Relaxed structures: RbAlC2O6

In RbAlC2O6, one Al atom in 4 was replaced by Co, Ge or Cd. All runs used one cell of 40 atoms, in which the atoms and the lattice relaxed.

RbAlC2O6 (R-3), relaxed in r2SCAN+rVV10:
{"group": "R-3", "cell": {"a": 4.705, "c": 18.745}, "sites": [["Al", "3b", 0, 0, 0.5], ["C", "6c", 0, 0, 0.2228], ["O", "18f", 0.0335, 0.4341, 0.8917], ["Rb", "3a", 0, 0, 0]]}

Co substituting for Al in RbAlC2O6 (R-3), 1 in 4, spin-polarized, relaxed in r2SCAN:
{"group": "R-3", "cell": {"a": 9.504, "c": 18.962}, "sites": [["Al", "9e", 0, 0.5, 0], ["C", "6c", 0, 0, 0.2772], ["C", "18f", 0.0048, 0.5025, 0.2771], ["Co", "3a", 0, 0, 0], ["O", "18f", 0.0156, 0.214, 0.6095], ["O", "18f", 0.0159, 0.72, 0.6093], ["O", "18f", 0.0357, 0.1494, 0.275], ["O", "18f", 0.0551, 0.8651, 0.0611], ["Rb", "3b", 0, 0, 0.5], ["Rb", "9d", 0, 0.5, 0.5]]}

Co substituting for Al in RbAlC2O6 (R-3), 1 in 4, spin-polarized, relaxed in PBEsol:
{"group": "R-3", "cell": {"a": 9.514, "c": 18.851}, "sites": [["Al", "9e", 0, 0.5, 0], ["C", "6c", 0, 0, 0.2771], ["C", "18f", 0.0045, 0.5025, 0.2768], ["Co", "3a", 0, 0, 0], ["O", "18f", 0.0156, 0.7189, 0.6087], ["O", "18f", 0.0158, 0.2135, 0.6092], ["O", "18f", 0.0341, 0.1493, 0.2748], ["O", "18f", 0.0546, 0.8651, 0.0614], ["Rb", "3b", 0, 0, 0.5], ["Rb", "9d", 0, 0.5, 0.5]]}

Co substituting for Al in RbAlC2O6 (R-3), 1 in 4, spin-polarized, relaxed in r2SCAN+rVV10:
{"group": "R-3", "cell": {"a": 9.482, "c": 18.71}, "sites": [["Al", "9e", 0, 0.5, 0], ["C", "6c", 0, 0, 0.2765], ["C", "18f", 0.0047, 0.5025, 0.2765], ["Co", "3a", 0, 0, 0], ["O", "18f", 0.0155, 0.2137, 0.6089], ["O", "18f", 0.0157, 0.7194, 0.6086], ["O", "18f", 0.0354, 0.1496, 0.2743], ["O", "18f", 0.0546, 0.865, 0.0618], ["Rb", "3b", 0, 0, 0.5], ["Rb", "9d", 0, 0.5, 0.5]]}

Ge substituting for Al in RbAlC2O6 (R-3), 1 in 4, spin-polarized, relaxed in r2SCAN:
{"group": "R-3", "cell": {"a": 9.491, "c": 19.214}, "sites": [["Al", "9e", 0, 0.5, 0], ["C", "6c", 0, 0, 0.2774], ["C", "18f", 0.0062, 0.503, 0.2764], ["Ge", "3a", 0, 0, 0], ["O", "18f", 0.0154, 0.211, 0.6104], ["O", "18f", 0.0166, 0.7182, 0.6104], ["O", "18f", 0.0353, 0.1496, 0.2753], ["O", "18f", 0.0524, 0.8606, 0.0644], ["Rb", "3b", 0, 0, 0.5], ["Rb", "9d", 0, 0.5, 0.5]]}

Ge substituting for Al in RbAlC2O6 (R-3), 1 in 4, spin-polarized, relaxed in PBEsol:
{"group": "R-3", "cell": {"a": 9.503, "c": 19.108}, "sites": [["Al", "9e", 0, 0.5, 0], ["C", "6c", 0, 0, 0.2773], ["C", "18f", 0.0062, 0.5031, 0.2761], ["Ge", "3a", 0, 0, 0], ["O", "18f", 0.0155, 0.2099, 0.6101], ["O", "18f", 0.0166, 0.7171, 0.6101], ["O", "18f", 0.034, 0.1495, 0.2751], ["O", "18f", 0.0514, 0.8594, 0.0649], ["Rb", "3b", 0, 0, 0.5], ["Rb", "9d", 0, 0.5, 0.5]]}

Ge substituting for Al in RbAlC2O6 (R-3), 1 in 4, spin-polarized, relaxed in r2SCAN+rVV10:
{"group": "R-3", "cell": {"a": 9.461, "c": 18.991}, "sites": [["Al", "9e", 0, 0.5, 0], ["C", "6c", 0, 0, 0.2769], ["C", "18f", 0.006, 0.5031, 0.2758], ["Ge", "3a", 0, 0, 0], ["O", "18f", 0.0154, 0.2105, 0.6099], ["O", "18f", 0.0163, 0.7172, 0.6098], ["O", "18f", 0.0345, 0.1498, 0.2747], ["O", "18f", 0.0518, 0.8605, 0.0649], ["Rb", "3b", 0, 0, 0.5], ["Rb", "9d", 0, 0.5, 0.5]]}

Cd substituting for Al in RbAlC2O6 (R-3), 1 in 4, spin-polarized, relaxed in r2SCAN:
{"group": "R-3", "cell": {"a": 9.568, "c": 19.456}, "sites": [["Al", "9e", 0, 0.5, 0], ["C", "6c", 0, 0, 0.2769], ["C", "18f", 0.0127, 0.5055, 0.2752], ["Cd", "3a", 0, 0, 0], ["O", "18f", 0.0131, 0.2029, 0.6115], ["O", "18f", 0.0164, 0.7205, 0.6123], ["O", "18f", 0.0378, 0.1495, 0.2747], ["O", "18f", 0.0568, 0.8521, 0.0704], ["Rb", "3b", 0, 0, 0.5], ["Rb", "9d", 0, 0.5, 0.5]]}

Cd substituting for Al in RbAlC2O6 (R-3), 1 in 4, spin-polarized, relaxed in PBEsol:
{"group": "R-3", "cell": {"a": 9.578, "c": 19.328}, "sites": [["Al", "9e", 0, 0.5, 0], ["C", "6c", 0, 0, 0.2766], ["C", "18f", 0.0126, 0.5053, 0.2751], ["Cd", "3a", 0, 0, 0], ["O", "18f", 0.0132, 0.2018, 0.6111], ["O", "18f", 0.0167, 0.7195, 0.6119], ["O", "18f", 0.0367, 0.1495, 0.2744], ["O", "18f", 0.0552, 0.8506, 0.0701], ["Rb", "3b", 0, 0, 0.5], ["Rb", "9d", 0, 0.5, 0.5]]}

Cd substituting for Al in RbAlC2O6 (R-3), 1 in 4, spin-polarized, relaxed in r2SCAN+rVV10:
{"group": "R-3", "cell": {"a": 9.54, "c": 19.213}, "sites": [["Al", "9e", 0, 0.5, 0], ["C", "6c", 0, 0, 0.2762], ["C", "18f", 0.0126, 0.5057, 0.2747], ["Cd", "3a", 0, 0, 0], ["O", "18f", 0.0132, 0.2024, 0.611], ["O", "18f", 0.016, 0.7196, 0.6116], ["O", "18f", 0.0371, 0.1497, 0.2741], ["O", "18f", 0.0563, 0.852, 0.0709], ["Rb", "3b", 0, 0, 0.5], ["Rb", "9d", 0, 0.5, 0.5]]}
